Relaxed surfaces of KHf20HTe8 (Pm)

Miller indices refer to the conventional cell with roughly a = 7.5 Å, b = 14.1 Å, c = 7.5 Å, beta = 90.0°. A slab's termination, or an adsorbate's site, needn't be the most stable one. Unless it was free, the lattice is the bulk crystal's, which may come from another functional.

A (010) slab (2 H, 40 Hf, 2 K and 16 Te atoms), relaxed in r2SCAN:
60
Lattice="7.5 0 0 0.0009 15.0356 0 0 0 29.9103" pbc="T T F"
K 0 7.51 8.052
Te 1.866 1.878 10.377
Te 5.626 1.877 10.368
Te 1.886 5.638 10.362
Te 5.612 5.637 10.358
Te 1.866 9.397 10.372
Te 5.626 9.397 10.362
Te 1.886 13.157 10.368
Te 5.614 13.157 10.364
Hf 3.751 0.007 11.7
Hf 3.751 3.74 11.703
Hf 7.495 3.764 11.689
Hf 3.751 7.526 11.711
Hf 3.752 11.279 11.702
Hf 7.496 11.298 11.69
Hf 7.497 15.022 11.681
Hf 7.495 7.502 11.75
Hf 1.825 1.881 13.431
Hf 1.83 9.402 13.432
Hf 5.675 1.881 13.451
Hf 1.896 5.637 13.459
Hf 5.627 5.637 13.454
Hf 5.672 9.399 13.451
Hf 1.896 13.154 13.458
Hf 5.628 13.154 13.453
Hf 3.771 3.781 14.95
H 3.071 1.88 14.955
Hf 0.007 3.781 14.96
Hf 0.007 7.496 14.956
Hf 3.771 7.496 14.957
H 3.071 9.397 14.956
Hf 0.007 11.299 14.95
Hf 3.771 11.299 14.961
Hf 0.007 15.014 14.955
Hf 3.771 15.014 14.953
Hf 1.83 1.884 16.478
Hf 5.671 1.881 16.459
Hf 1.895 5.636 16.453
Hf 5.628 5.637 16.458
Hf 1.825 9.398 16.48
Hf 5.676 9.399 16.46
Hf 1.897 13.155 16.452
Hf 5.628 13.155 16.456
Hf 3.75 0.008 18.2
Hf 3.751 3.761 18.208
Hf 7.496 3.781 18.22
Hf 3.751 7.524 18.211
Hf 7.496 7.504 18.229
Hf 3.751 11.258 18.208
Hf 7.496 11.282 18.221
Hf 7.496 15.02 18.16
Te 1.866 1.879 19.538
Te 5.626 1.879 19.548
Te 1.886 5.639 19.542
Te 5.614 5.639 19.546
Te 1.866 9.395 19.534
Te 5.627 9.395 19.542
Te 1.886 13.156 19.549
Te 5.613 13.155 19.552
K 0.001 15.027 21.858

A (010) slab (1 H, 20 Hf, 1 K and 8 Te atoms), relaxed in r2SCAN with the first 13 atoms held:
30
Lattice="7.5178 0 0 -0.0005 7.5 0 0 0 27.3291" pbc="T T F"
Hf 0.02 0.006 12.374
Hf 3.738 0.006 12.374
H 5.638 3.08 12.374
Hf 0.022 3.769 12.374
Hf 3.735 3.77 12.374
Hf 5.635 1.829 13.892
Hf 1.881 1.894 13.869
Hf 1.88 5.629 13.873
Hf 5.636 5.67 13.875
Hf 3.766 3.751 15.628
Hf 7.511 3.75 15.621
Hf 0.014 7.495 15.604
Hf 3.745 7.495 15.637
Te 1.88 1.885 7.797
Te 5.637 1.867 7.805
Te 1.879 5.614 7.793
Te 5.637 5.626 7.798
Hf 3.765 3.751 9.122
Hf 7.51 3.75 9.118
Hf 0.012 7.497 9.103
Hf 3.745 7.496 9.107
Hf 5.638 1.826 10.854
Hf 1.879 1.894 10.881
Hf 1.878 5.628 10.875
Hf 5.638 5.673 10.874
Te 1.882 1.887 16.982
Te 5.636 1.869 16.968
Te 1.882 5.611 16.986
Te 5.637 5.623 16.979
K 0.006 0 19.206
